Relaxed structures: Pm-3m ScPt(110) on F-43m SiGe(110)

3 cells of ScPt(110) on 2 of SiGe(110), with [1-11] along [001]; the film is strained by −2.7% and −2.7% in the plane and +2.9% along its normal. The learned potential PET-MAD placed the film on the substrate, for up to three pairs of terminations. DFT then relaxed up to 6 Å on each side of the interface, with the rest of the substrate held and the rest of the film rigid, and the same atoms of each slab alone.

The interface (24 Ge, 4 H, 15 Pt, 15 Sc and 24 Si atoms), relaxed in r2SCAN+rVV10:
82
Lattice="0 5.5305 0 -7.8213 0 0 0 0 48" pbc="T T F"
H -7.807 0.519 6.826
H -3.897 0.519 6.826
H -5.859 3.64 6.797
H -1.949 3.64 6.797
Si -7.814 1.399 8.034
Si -3.903 1.399 8.034
Ge -5.858 2.748 8.049
Ge -1.948 2.748 8.049
Ge -7.814 0.002 9.969
Ge -3.903 0.002 9.969
Si -5.86 4.153 9.968
Si -1.95 4.153 9.968
Si -7.819 1.384 11.922
Si -3.908 1.384 11.922
Ge -5.862 2.767 11.924
Ge -1.952 2.767 11.924
Ge -3.911 0 13.877
Ge 0 0 13.877
Si -5.866 4.148 13.877
Si -1.955 4.148 13.877
Si -3.911 1.383 15.833
Si 0 1.383 15.833
Ge -5.866 2.765 15.833
Ge -1.955 2.765 15.833
Ge -3.911 0 17.788
Ge 0 0 17.788
Si -5.866 4.148 17.788
Si -1.955 4.148 17.788
Si -3.911 1.383 19.743
Si 0 1.383 19.743
Ge -5.866 2.765 19.743
Ge -1.955 2.765 19.743
Ge -3.911 0 21.699
Ge 0 0 21.699
Si -5.866 4.148 21.699
Si -1.955 4.148 21.699
Si -3.911 1.383 23.654
Si 0 1.383 23.654
Ge -5.866 2.765 23.654
Ge -1.955 2.765 23.654
Ge 0 0.001 25.617
Si -5.872 4.142 25.612
Si -1.95 4.148 25.62
Ge -3.912 5.52 25.594
Si -3.911 1.397 27.518
Si -0.005 1.373 27.585
Ge -5.871 2.756 27.569
Ge -1.951 2.765 27.584
Ge -3.911 0.052 29.476
Si -5.83 4.127 29.544
Ge -7.814 0.055 29.584
Si -2.025 4.011 29.638
Sc -4.899 2.065 31.462
Sc -2.208 0.387 31.653
Sc -7.574 3.771 31.681
Pt -7.4 1.088 31.908
Pt -2.386 3.087 31.851
Pt -4.912 4.826 31.896
Pt -3.592 1.257 33.833
Pt -6.208 2.88 33.903
Sc -0.996 2.056 34.147
Sc -3.621 3.96 34.148
Pt -0.992 4.818 34.108
Sc -6.178 0.168 34.154
Sc -2.302 0.203 36.484
Pt -7.516 1.124 36.484
Sc -4.909 2.046 36.484
Pt -2.302 2.968 36.484
Sc -7.516 3.889 36.484
Pt -4.909 4.811 36.484
Sc -6.218 0.195 38.82
Sc -1.004 2.038 38.82
Sc -3.611 3.882 38.82
Pt -3.613 1.118 38.888
Pt -6.22 2.962 38.888
Pt -1.006 4.805 38.888
Pt -7.524 1.115 40.968
Pt -2.31 2.958 40.968
Pt -4.917 4.801 40.968
Sc -2.309 0.195 41.273
Sc -4.917 2.038 41.273
Sc -7.524 3.882 41.273

The strained slab of Pm-3m ScPt(110) alone (15 Pt and 15 Sc atoms), relaxed in r2SCAN+rVV10:
30
Lattice="0 5.5305 0 -7.8213 0 0 0 0 23.04" pbc="T T F"
Sc -2.287 0.224 6.729
Sc -4.894 2.067 6.729
Sc -7.501 3.911 6.729
Pt -7.501 1.145 7.001
Pt -2.287 2.989 7.001
Pt -4.894 4.832 7.001
Pt -3.59 1.146 9.139
Pt -6.197 2.989 9.139
Pt -0.983 4.833 9.139
Sc -6.197 0.225 9.164
Sc -0.983 2.068 9.164
Sc -3.59 3.912 9.164
Sc -2.286 0.225 11.523
Pt -7.5 1.146 11.523
Sc -4.893 2.068 11.523
Pt -2.286 2.99 11.523
Sc -7.5 3.911 11.523
Pt -4.893 4.833 11.523
Sc -6.202 0.217 13.859
Pt -3.597 1.14 13.927
Sc -0.987 2.06 13.859
Pt -6.204 2.984 13.927
Sc -3.595 3.904 13.859
Pt -0.99 4.827 13.927
Pt -7.508 1.137 16.007
Pt -2.293 2.98 16.007
Pt -4.901 4.824 16.007
Sc -2.293 0.217 16.311
Sc -4.9 2.06 16.311
Sc -7.507 3.904 16.311
